Relaxed crystal structures

Rb2MgSnO4 (I-4), relaxed in r2SCAN:
{"group": "I-4", "cell": {"a": 5.993, "c": 8.094}, "sites": [["Mg", "2a", 0, 0, 0], ["Sn", "2c", 0, 0.5, 0.25], ["Rb", "2b", 0, 0, 0.5], ["Rb", "2d", 0, 0.5, 0.75], ["O", "8g", 0.1257, 0.2536, 0.1212]]}

MgSnF4 (Pnna), relaxed in r2SCAN:
{"group": "Pnna", "cell": {"a": 5.526, "b": 11.868, "c": 4.89}, "sites": [["Mg", "4d", 0.6339, 0.25, 0.25], ["Sn", "4c", 0.25, 0, 0.2375], ["F", "8e", 0.379, 0.3077, 0.4968], ["F", "8e", 0.5986, 0.0948, 0.4283]]}

MgSnF4 (P-1), relaxed in r2SCAN:
{"group": "P-1", "cell": {"a": 4.967, "b": 5.423, "c": 6.6, "alpha": 73.4, "beta": 71.06, "gamma": 89.87}, "sites": [["Mg", "1a", 0, 0, 0], ["Mg", "1e", 0.5, 0.5, 0], ["Sn", "2i", 0.231, 0.7337, 0.5722], ["F", "2i", 0.0184, 0.9669, 0.3066], ["F", "2i", 0.1864, 0.4475, 0.298], ["F", "2i", 0.2425, 0.3382, 0.8856], ["F", "2i", 0.3367, 0.8193, 0.8846]]}

Mg7Sn9F48 (R-3), relaxed in r2SCAN:
{"group": "R-3", "cell": {"a": 10.466, "c": 27.909}, "sites": [["Mg", "3a", 0, 0, 0], ["Mg", "9d", 0.5, 0, 0.5], ["Mg", "9e", 0.5, 0, 0], ["Sn", "3b", 0, 0, 0.5], ["Sn", "6c", 0, 0, 0.25], ["Sn", "18f", 0.0106, 0.5034, 0.7475], ["F", "18f", 0.0005, 0.2007, 0.6234], ["F", "18f", 0.0075, 0.8136, 0.8778], ["F", "18f", 0.0097, 0.7049, 0.1264], ["F", "18f", 0.0116, 0.6957, 0.6306], ["F", "18f", 0.0119, 0.8278, 0.5487], ["F", "18f", 0.0165, 0.8573, 0.0417], ["F", "18f", 0.0367, 0.1678, 0.291], ["F", "18f", 0.0368, 0.1685, 0.7908]]}

Mg7Sn8GeF48 (R-3), relaxed in r2SCAN:
{"group": "R-3", "cell": {"a": 10.438, "c": 27.75}, "sites": [["Mg", "3a", 0, 0, 0], ["Mg", "9d", 0.5, 0, 0.5], ["Mg", "9e", 0.5, 0, 0], ["Sn", "6c", 0, 0, 0.25], ["Sn", "18f", 0.0067, 0.5024, 0.7484], ["Ge", "3b", 0, 0, 0.5], ["F", "18f", 0.0002, 0.1983, 0.6239], ["F", "18f", 0.0045, 0.8106, 0.8768], ["F", "18f", 0.0059, 0.7007, 0.1259], ["F", "18f", 0.0074, 0.695, 0.6284], ["F", "18f", 0.0172, 0.8399, 0.546], ["F", "18f", 0.0203, 0.8583, 0.0418], ["F", "18f", 0.0328, 0.1672, 0.2912], ["F", "18f", 0.0329, 0.1677, 0.791]]}

SnGeF6 (R-3), no spin, relaxed in r2SCAN:
{"group": "R-3", "cell": {"a": 5.357, "c": 14.905}, "sites": [["Sn", "3a", 0, 0, 0], ["Ge", "3b", 0, 0, 0.5], ["F", "18f", 0.0214, 0.3794, 0.744]]}

Mg7HfSn7GeF48 (R3), relaxed in r2SCAN:
{"group": "R3", "cell": {"a": 10.497, "c": 27.757}, "sites": [["Mg", "3a", 0, 0, 0], ["Mg", "9b", 0.4986, -0.0023, 0.4996], ["Mg", "9b", 0.5007, 0.002, 0.0001], ["Ge", "3a", 0, 0, 0.5002], ["Hf", "3a", 0, 0, 0.2498], ["Sn", "3a", 0, 0, 0.7498], ["Sn", "9b", 0.0062, 0.5026, 0.7484], ["Sn", "9b", 0.9927, 0.4978, 0.2515], ["F", "9b", 0.0013, 0.1997, 0.6238], ["F", "9b", 1, 0.7997, 0.3758], ["F", "9b", 0.0046, 0.811, 0.8769], ["F", "9b", 0.9965, 0.1931, 0.1233], ["F", "9b", 0.0045, 0.7012, 0.1253], ["F", "9b", 0.9934, 0.297, 0.874], ["F", "9b", 0.0077, 0.6966, 0.6285], ["F", "9b", 0.9933, 0.3037, 0.372], ["F", "9b", 0.0184, 0.8387, 0.5457], ["F", "9b", 0.9797, 0.1551, 0.4539], ["F", "9b", 0.0227, 0.8605, 0.0418], ["F", "9b", 0.9778, 0.1402, 0.9584], ["F", "9b", 0.0384, 0.1703, 0.2917], ["F", "9b", 0.9672, 0.8337, 0.7086], ["F", "9b", 0.0324, 0.1666, 0.7908], ["F", "9b", 0.9612, 0.829, 0.2081]]}

Mg7HfSn7GeF48 (P1), relaxed in r2SCAN:
{"group": "P1", "cell": {"a": 11.051, "b": 11.06, "c": 11.057, "alpha": 56.64, "beta": 56.61, "gamma": 56.62}, "sites": [["Ge", "1a", -0.001, -0.0051, 1.0025], ["Mg", "1a", 0.5026, -0.0036, 0.0027], ["Mg", "1a", -0.0019, 0.5008, 0.0018], ["Mg", "1a", -0.0009, 0.0003, 0.5002], ["Mg", "1a", 0.4991, 0.5009, -0.0009], ["Mg", "1a", 0.5029, -0.004, 0.498], ["Mg", "1a", -0.002, 0.5011, 0.499], ["Mg", "1a", 0.4992, 0.5005, 0.4996], ["Hf", "1a", 0.2542, 0.2503, 0.7475], ["Sn", "1a", 0.2499, 0.2497, 0.25], ["Sn", "1a", 0.75, 0.7496, 0.7501], ["Sn", "1a", 0.2552, 0.7455, 0.2537], ["Sn", "1a", 0.7445, 0.2542, 0.255], ["Sn", "1a", 0.7466, 0.739, 0.2577], ["Sn", "1a", 0.7436, 0.2558, 0.7458], ["Sn", "1a", 0.2548, 0.7465, 0.7433], ["F", "1a", 0.065, 0.1892, 0.8765], ["F", "1a", 0.8713, 0.0671, 0.1997], ["F", "1a", 0.2052, 0.8735, 0.0636], ["F", "1a", 0.9413, 0.7768, 0.1387], ["F", "1a", 0.1354, 0.9377, 0.7901], ["F", "1a", 0.796, 0.1355, 0.9339], ["F", "1a", 0.5693, 0.1802, 0.8652], ["F", "1a", 0.3774, 0.0753, 0.175], ["F", "1a", 0.6797, 0.873, 0.0763], ["F", "1a", 0.4332, 0.8149, 0.1386], ["F", "1a", 0.6239, 0.9231, 0.8261], ["F", "1a", 0.3279, 0.1182, 0.9265], ["F", "1a", 0.0752, 0.6769, 0.8764], ["F", "1a", 0.8592, 0.562, 0.1875], ["F", "1a", 0.1737, 0.3753, 0.0766], ["F", "1a", 0.9237, 0.3233, 0.1236], ["F", "1a", 0.1299, 0.4257, 0.8258], ["F", "1a", 0.8244, 0.6247, 0.9246], ["F", "1a", 0.0765, 0.1734, 0.3761], ["F", "1a", 0.8755, 0.0763, 0.6766], ["F", "1a", 0.1816, 0.8635, 0.5679], ["F", "1a", 0.9236, 0.8256, 0.6245], ["F", "1a", 0.1235, 0.9241, 0.324], ["F", "1a", 0.8174, 0.1356, 0.431], ["F", "1a", 0.5755, 0.6748, 0.8758], ["F", "1a", 0.3796, 0.5696, 0.18], ["F", "1a", 0.6762, 0.3693, 0.0763], ["F", "1a", 0.4231, 0.3267, 0.1229], ["F", "1a", 0.6165, 0.4333, 0.8177], ["F", "1a", 0.3213, 0.6335, 0.9228], ["F", "1a", 0.5695, 0.1788, 0.3806], ["F", "1a", 0.3723, 0.0718, 0.6746], ["F", "1a", 0.6766, 0.8748, 0.5747], ["F", "1a", 0.4347, 0.8152, 0.6154], ["F", "1a", 0.6358, 0.9212, 0.3201], ["F", "1a", 0.3272, 0.1229, 0.4229], ["F", "1a", 0.0757, 0.6783, 0.3674], ["F", "1a", 0.877, 0.5753, 0.6749], ["F", "1a", 0.1743, 0.3785, 0.5727], ["F", "1a", 0.9232, 0.3221, 0.6315], ["F", "1a", 0.1222, 0.4237, 0.3256], ["F", "1a", 0.8131, 0.6148, 0.4386], ["F", "1a", 0.5606, 0.6829, 0.3801], ["F", "1a", 0.3769, 0.5632, 0.6827], ["F", "1a", 0.6809, 0.3794, 0.5639], ["F", "1a", 0.4339, 0.3211, 0.62], ["F", "1a", 0.6186, 0.4358, 0.3183], ["F", "1a", 0.3163, 0.6191, 0.4369]]}

Mg4HfSn4GeF30 (P1), relaxed in r2SCAN:
{"group": "P1", "cell": {"a": 7.648, "b": 9.815, "c": 9.273, "alpha": 77.1, "beta": 64.47, "gamma": 62.72}, "sites": [["Ge", "1a", 0.0003, -0.0014, -0.0031], ["Mg", "1a", 0.2023, 0.1942, 0.4022], ["Mg", "1a", 0.4001, 0.4006, 0.8063], ["Mg", "1a", 0.5982, 0.6014, 0.1924], ["Mg", "1a", 0.7974, 0.8007, 0.5991], ["Sn", "1a", 0.4987, 0.0001, 0.0012], ["Hf", "1a", 0.6969, 0.2035, 0.4056], ["Sn", "1a", 0.8989, 0.4075, 0.7967], ["Sn", "1a", 0.0996, 0.5908, 0.2054], ["Sn", "1a", 0.3049, 0.7942, 0.5873], ["F", "1a", 0.2854, 0.0379, 0.9159], ["F", "1a", 0.7069, 0.9623, 0.0914], ["F", "1a", 0.8426, 0.247, 0.9547], ["F", "1a", 0.1525, 0.7572, 0.0548], ["F", "1a", 0.9242, 0.056, 0.2306], ["F", "1a", 0.0772, 0.9432, 0.7495], ["F", "1a", 0.4686, 0.2165, 0.3437], ["F", "1a", 0.5252, 0.7814, 0.6552], ["F", "1a", 0.9293, 0.1818, 0.4666], ["F", "1a", 0.0801, 0.8088, 0.5243], ["F", "1a", 0.0647, 0.4162, 0.3481], ["F", "1a", 0.9346, 0.5803, 0.6514], ["F", "1a", 0.3405, 0.9712, 0.4457], ["F", "1a", 0.671, 0.0193, 0.5433], ["F", "1a", 0.1088, 0.2583, 0.6262], ["F", "1a", 0.8883, 0.738, 0.3765], ["F", "1a", 0.2805, 0.1401, 0.1789], ["F", "1a", 0.7139, 0.8613, 0.8212], ["F", "1a", 0.669, 0.4267, 0.7377], ["F", "1a", 0.332, 0.5693, 0.2628], ["F", "1a", 0.1284, 0.3838, 0.859], ["F", "1a", 0.8714, 0.6168, 0.1401], ["F", "1a", 0.2735, 0.6208, 0.7369], ["F", "1a", 0.7252, 0.3816, 0.2584], ["F", "1a", 0.545, 0.1781, 0.868], ["F", "1a", 0.4519, 0.8219, 0.1338], ["F", "1a", 0.3095, 0.449, 0.0285], ["F", "1a", 0.6888, 0.5546, 0.9693], ["F", "1a", 0.4871, 0.3396, 0.5891], ["F", "1a", 0.5193, 0.6535, 0.4128]]}

Mg4HfSn4GeF30 (P-1), relaxed in r2SCAN:
{"group": "P-1", "cell": {"a": 7.637, "b": 9.825, "c": 9.254, "alpha": 76.96, "beta": 64.45, "gamma": 62.58}, "sites": [["Ge", "1a", 0, 0, 0], ["Hf", "1d", 0.5, 0, 0], ["Mg", "2i", 0.2, 0.1973, 0.4046], ["Mg", "2i", 0.4027, 0.4015, 0.8034], ["Sn", "2i", 0.6964, 0.2038, 0.4097], ["Sn", "2i", 0.8991, 0.4092, 0.7963], ["F", "2i", 0.2843, 0.0414, 0.9108], ["F", "2i", 0.8421, 0.2461, 0.9506], ["F", "2i", 0.9237, 0.0579, 0.2416], ["F", "2i", 0.4738, 0.2171, 0.3442], ["F", "2i", 0.9206, 0.1862, 0.4752], ["F", "2i", 0.064, 0.4182, 0.3496], ["F", "2i", 0.3361, 0.9746, 0.4505], ["F", "2i", 0.1097, 0.2592, 0.6267], ["F", "2i", 0.2833, 0.14, 0.183], ["F", "2i", 0.6684, 0.4317, 0.7356], ["F", "2i", 0.1293, 0.3842, 0.859], ["F", "2i", 0.271, 0.6222, 0.7381], ["F", "2i", 0.5455, 0.1814, 0.8659], ["F", "2i", 0.3108, 0.447, 0.0282], ["F", "2i", 0.4817, 0.3442, 0.5848]]}

Mg4HfSn4GeF30 (P1), relaxed in r2SCAN:
{"group": "P1", "cell": {"a": 7.704, "b": 9.635, "c": 9.605, "alpha": 77.46, "beta": 62.45, "gamma": 62.75}, "sites": [["Sn", "1a", 0, 0, 0], ["Mg", "1a", 0.1531, 0.1927, 0.4451], ["Mg", "1a", 0.3327, 0.3993, 0.8534], ["Mg", "1a", 0.5339, 0.6147, 0.2358], ["Mg", "1a", 0.7104, 0.811, 0.6518], ["Ge", "1a", 0.4569, 0.0127, 0.0522], ["Hf", "1a", 0.6454, 0.207, 0.4378], ["Sn", "1a", 0.8217, 0.4148, 0.8443], ["Sn", "1a", 0.0319, 0.5929, 0.2566], ["Sn", "1a", 0.226, 0.7967, 0.6294], ["F", "1a", 0.1888, 0.0882, 1.0708], ["F", "1a", 0.7119, 0.9458, 0.0574], ["F", "1a", 0.7607, 0.2542, 1.0007], ["F", "1a", 0.0827, 0.7647, 0.1162], ["F", "1a", 0.8041, 0.0622, 0.2543], ["F", "1a", -0.0242, 0.9601, 0.7715], ["F", "1a", 0.3718, 0.2502, 0.4307], ["F", "1a", 0.4333, 0.7933, 0.7024], ["F", "1a", 0.917, 0.1592, 0.4533], ["F", "1a", 0.0096, 0.8025, 0.5679], ["F", "1a", 0.0008, 0.4136, 0.3917], ["F", "1a", 0.8535, 0.5912, 0.7048], ["F", "1a", 0.2864, 0.9688, 0.4901], ["F", "1a", 0.6128, 0.0248, 0.5793], ["F", "1a", 0.0088, 0.2597, 0.6736], ["F", "1a", 0.8142, 0.7348, 0.4349], ["F", "1a", 0.344, 0.1314, 0.2206], ["F", "1a", 0.572, 0.8954, 0.8798], ["F", "1a", 0.5783, 0.4485, 0.8028], ["F", "1a", 0.2712, 0.5759, 0.2972], ["F", "1a", 0.0749, 0.374, 0.88], ["F", "1a", 0.8045, 0.624, 0.1954], ["F", "1a", 0.1944, 0.625, 0.7821], ["F", "1a", 0.6668, 0.3879, 0.2945], ["F", "1a", 0.4884, 0.1747, 0.9202], ["F", "1a", 0.4192, 0.8461, 0.1758], ["F", "1a", 0.2294, 0.4532, 0.0728], ["F", "1a", 0.6326, 0.5658, 1.0179], ["F", "1a", 0.4739, 0.3351, 0.6326], ["F", "1a", 0.4475, 0.6514, 0.4572]]}
